Relaxed structures from a DFT study of the gas-phase ligand exchange SiHCl3 + Al(N(CH3)2)3 → SiCl3N(CH3)2 + AlH(N(CH3)2)2

They can include metastable forms and fragments. Learned potentials proposed many of the starting structures.

The products' complex (1 Al, 6 C, 3 Cl, 19 H, 3 N and 1 Si atoms, singlet), relaxed in ωB97X-D3(BJ):
33
pbc="F F F"
Cl 3.38 0.049 1.253
Si 2.149 -1.468 0.781
H 0.668 1.813 1.353
Cl 2.502 -2.225 -1.051
Cl 2.559 -2.992 2.082
Al 0.097 0.885 0.19
C 2.2 1.741 -1.479
H 3.14 1.263 -1.822
H 2.42 2.267 -0.538
H 1.928 2.506 -2.234
N 1.145 0.761 -1.286
C 0.784 0.142 -2.543
H 1.668 -0.294 -3.048
H 0.326 0.859 -3.256
H 0.065 -0.68 -2.396
C -2.521 1.365 1.175
H -3.15 0.559 1.613
H -1.889 1.772 1.982
H -3.215 2.172 0.865
N -1.706 0.9 0.073
C -2.513 0.47 -1.045
H -3.193 1.273 -1.395
H -1.885 0.184 -1.901
H -3.158 -0.402 -0.798
C 0.16 -0.847 2.492
H 0.144 -1.817 3.01
H 0.907 -0.191 2.956
H -0.825 -0.368 2.58
N 0.468 -1.022 1.048
C -0.48 -1.994 0.449
H -0.341 -2.999 0.88
H -1.501 -1.641 0.645
H -0.331 -2.043 -0.636
